Relaxed surfaces of AuGaO2 (P63/mmc)

Miller indices refer to the conventional cell with roughly a = 3.0 Å, c = 12.3 Å. A slab's termination, or an adsorbate's site, needn't be the most stable one. Unless it was free, the lattice is the bulk crystal's, which may come from another functional.

A (10-10) slab (8 Au, 8 Ga and 16 O atoms), relaxed in r2SCAN:
32
Lattice="3.0027 0 0 0 12.3202 0 0 0 23.7548" pbc="T T F"
O 0 7.153 7.14
Au 0 9.24 7.103
O 0 11.327 7.14
Ga 1.501 6.385 7.999
Ga 1.501 12.096 7.999
O 0 0.981 8.746
O 0 5.179 8.746
Au 0 3.08 8.756
O 1.501 7.15 9.774
Au 1.501 9.24 9.773
O 1.501 11.33 9.774
Ga 0 0.049 10.567
Ga 0 6.111 10.567
O 1.501 0.993 11.429
Au 1.501 3.08 11.41
O 1.501 5.167 11.429
O 0 7.153 12.326
Au 0 9.24 12.345
O 0 11.327 12.326
Ga 1.501 6.21 13.188
Ga 1.501 12.271 13.188
O 0 0.99 13.98
Au 0 3.08 13.981
O 0 5.17 13.98
O 1.501 7.141 15.009
Au 1.501 9.24 14.998
O 1.501 11.339 15.009
Ga 0 0.225 15.756
Ga 0 5.936 15.756
O 1.501 0.993 16.615
O 1.501 5.167 16.615
Au 1.501 3.08 16.651

A (20-21) slab (16 Au, 16 Ga and 32 O atoms), relaxed in r2SCAN with the first 28 atoms held:
64
Lattice="3.0027 0 0 1.5013 24.7773 0 0 0 25.6417" pbc="T T F"
O 1.501 0.346 10.774
Au 1.501 2.426 10.993
O 1.501 18.906 10.989
Ga 3.003 11.706 11.101
O 1.501 4.507 11.213
Au 1.501 20.986 11.209
O 1.501 23.067 11.428
Ga 3.003 17.832 11.747
O 1.501 12.598 12.067
O 3.003 6.381 12.282
Au 1.501 14.678 12.286
Ga 3.003 23.959 12.394
Au 3.003 8.461 12.502
O 1.501 16.759 12.506
O 3.003 10.542 12.721
Ga 1.501 5.307 13.04
O 3.003 0.073 13.36
Au 3.003 2.153 13.579
O 3.003 18.633 13.575
Ga 1.501 11.433 13.687
O 3.003 4.234 13.799
Au 3.003 20.714 13.795
O 3.003 22.794 14.014
Ga 1.501 17.56 14.333
O 3.003 12.325 14.653
O 1.501 6.108 14.868
Au 3.003 14.406 14.872
Ga 1.501 23.686 14.98
O 3.002 7.025 7.171
Au 3.002 9.056 7.315
O 3.002 11.123 7.574
Ga 1.501 6.08 7.959
O 3.003 19.221 8.414
Ga 1.501 11.802 8.512
Au 3.003 2.069 8.623
O 3.002 4.91 8.559
Au 3.003 21.316 8.604
O 3.003 23.369 8.861
Ga 1.501 18.333 9.165
O 3.002 12.894 9.397
Au 3.002 14.979 9.622
Ga 1.501 24.154 9.742
O 1.501 6.718 9.813
O 3.002 17.062 9.795
Au 1.502 8.754 9.984
O 1.501 10.822 10.182
Ga 3.003 5.557 10.404
O 3.003 16.476 15.029
Au 1.502 8.185 15.123
O 1.502 10.258 15.413
Ga 3.003 4.871 15.593
O 3.003 24.66 15.905
Au 1.501 1.943 16.179
O 1.502 18.329 16.249
Ga 3.003 11.346 16.306
O 1.501 4.028 16.381
Au 1.502 20.441 16.364
O 1.501 22.464 16.517
Ga 3.003 17.075 16.875
O 1.502 12.035 17.242
Au 1.502 14.109 17.492
O 1.502 16.19 17.629
Ga 3.003 23.637 17.653
O 1.501 24.077 18.531

A (20-21) slab (16 Au, 16 Ga and 32 O atoms), relaxed in r2SCAN with the first 28 atoms held:
64
Lattice="3.0027 0 0 1.5013 24.7773 0 0 0 25.6417" pbc="T T F"
O 1.501 0.346 10.774
Au 1.501 2.426 10.993
O 1.501 18.906 10.989
Ga 3.003 11.706 11.101
O 1.501 4.507 11.213
Au 1.501 20.986 11.209
O 1.501 23.067 11.428
Ga 3.003 17.832 11.747
O 1.501 12.598 12.067
O 3.003 6.381 12.282
Au 1.501 14.678 12.286
Ga 3.003 23.959 12.394
Au 3.003 8.461 12.502
O 1.501 16.759 12.506
O 3.003 10.542 12.721
Ga 1.501 5.307 13.04
O 3.003 0.073 13.36
Au 3.003 2.153 13.579
O 3.003 18.633 13.575
Ga 1.501 11.433 13.687
O 3.003 4.234 13.799
Au 3.003 20.714 13.795
O 3.003 22.794 14.014
Ga 1.501 17.56 14.333
O 3.003 12.325 14.653
O 1.501 6.108 14.868
Au 3.003 14.406 14.872
Ga 1.501 23.686 14.98
O 3.003 7.026 7.174
Au 3.003 9.057 7.318
O 3.003 11.128 7.574
Ga 1.501 6.079 7.959
O 3.004 19.216 8.414
Ga 1.501 11.801 8.512
Au 3.002 2.005 8.614
O 3.003 4.913 8.563
Au 3.004 21.312 8.61
O 3.003 23.362 8.864
Ga 1.502 18.33 9.164
O 3.003 12.892 9.404
Au 3.002 14.977 9.626
Ga 1.502 24.163 9.733
O 1.501 6.722 9.816
O 3.003 17.06 9.799
Au 1.501 8.753 9.982
O 1.501 10.818 10.182
Ga 3.003 5.553 10.402
O 2.999 16.476 15.028
Au 1.501 8.184 15.123
O 1.501 10.257 15.411
Ga 3.006 4.871 15.593
O 3.06 24.668 15.924
Au 1.523 1.945 16.179
Ga 3.003 11.343 16.305
O 1.486 18.321 16.251
O 1.505 4.03 16.383
Au 1.393 20.426 16.37
O 4.317 22.441 16.471
Ga 3.002 17.069 16.875
O 1.502 12.031 17.243
Au 1.503 14.103 17.492
O 1.503 16.183 17.63
Ga 3.401 23.658 17.693
O 1.91 24.03 18.57

A (21-30) slab (22 Au, 22 Ga and 44 O atoms), relaxed in r2SCAN:
88
Lattice="7.9444 0 0 0 12.3202 0 0 0 24.7038" pbc="T T F"
O 0.711 7.114 7.114
Au 0.719 9.24 7.123
O 0.711 11.366 7.114
Ga 2.187 0.023 7.664
O 3.738 0.992 7.684
Au 3.711 3.08 7.695
O 3.738 5.169 7.684
Ga 2.187 6.137 7.664
O 5.751 7.184 8.097
Au 5.749 9.24 8.078
O 5.751 11.296 8.097
Ga 7.401 6.422 8.449
Ga 7.401 12.058 8.449
O 0.986 1.003 8.773
Au 0.992 3.08 8.763
O 0.986 5.158 8.773
O 2.86 7.166 9.13
Au 2.883 9.24 9.1
O 2.86 11.315 9.13
Ga 4.575 0.01 9.252
Ga 4.575 6.15 9.252
O 6.236 0.989 9.629
Au 6.196 3.08 9.617
O 6.236 5.171 9.629
O 0.049 7.168 10.121
Au 0.051 9.24 10.132
O 0.049 11.312 10.121
Ga 1.715 0.027 10.463
Ga 1.715 6.133 10.463
O 3.4 0.991 10.688
Au 3.389 3.08 10.697
O 3.4 5.169 10.688
O 5.112 7.135 11.022
Au 5.125 9.24 11.041
O 5.112 11.345 11.022
Ga 6.787 0.019 11.336
Ga 6.787 6.141 11.336
O 0.549 0.991 11.707
Au 0.552 3.08 11.695
O 0.549 5.169 11.707
O 2.278 7.151 12.06
Au 2.295 9.24 12.072
O 2.278 11.329 12.06
Ga 3.972 0 12.352
Ga 3.972 6.16 12.352
O 5.666 0.991 12.644
Au 5.649 3.08 12.632
O 5.666 5.169 12.644
O 7.395 7.152 12.997
Au 7.392 9.24 13.009
O 7.395 11.329 12.997
Ga 1.158 6.179 13.368
Ga 1.158 12.301 13.368
O 2.832 0.975 13.681
Au 2.819 3.08 13.663
O 2.832 5.185 13.681
O 4.544 7.151 14.016
Au 4.556 9.24 14.007
O 4.544 11.329 14.016
Ga 6.229 6.187 14.241
Ga 6.229 12.293 14.241
O 7.896 1.008 14.583
Au 7.894 3.08 14.572
O 7.896 5.152 14.583
O 1.709 7.149 15.075
Au 1.749 9.24 15.086
O 1.709 11.332 15.075
Ga 3.369 6.17 15.452
Ga 3.369 12.31 15.452
O 5.085 1.005 15.574
Au 5.061 3.08 15.604
O 5.085 5.155 15.574
O 6.959 7.163 15.93
Au 6.952 9.24 15.941
O 6.959 11.318 15.93
Ga 0.543 0.262 16.255
Ga 0.543 5.898 16.255
O 2.194 1.024 16.607
Au 2.195 3.08 16.625
O 2.194 5.136 16.607
Ga 5.758 6.183 17.039
O 4.206 7.152 17.02
Au 4.233 9.24 17.009
O 4.206 11.329 17.02
Ga 5.758 12.297 17.039
O 7.233 0.954 17.59
Au 7.226 3.08 17.58
O 7.233 5.206 17.59

A (10-11) slab (8 Au, 8 Ga and 16 O atoms), relaxed in r2SCAN with the first 10 atoms held:
32
Lattice="3.0027 0 0 1.5013 12.5917 0 0 0 25.2534" pbc="T T F"
Ga 3.003 10.981 11.139
O 3.003 5.562 11.767
Au 3.003 7.609 12.199
O 1.501 11.768 12.191
Ga 1.501 4.416 12.411
Au 3.003 1.224 12.623
O 3.003 9.656 12.631
O 3.003 3.27 13.055
Ga 1.501 10.444 13.683
O 1.501 5.025 14.311
Au 3.003 8.831 7.331
O 3.003 11.063 7.518
Ga 1.501 11.443 8.578
O 1.501 6.029 9.197
Au 1.501 8.069 9.61
O 3.003 12.347 9.686
Ga 3.003 5.093 9.9
Au 1.501 1.782 10.068
O 1.501 10.149 10.087
O 1.501 3.825 10.409
O 3.003 11.222 14.696
Au 1.501 7.058 14.777
Ga 3.003 3.896 15.021
Au 1.501 0.66 15.091
O 1.501 9.086 15.245
O 1.501 2.654 15.445
Ga 3.003 10.061 16.254
O 3.003 4.288 16.899
O 1.501 10.626 17.258
Ga 1.501 3.096 17.373
Au 3.003 0.064 17.715
O 3.003 2.057 18.06
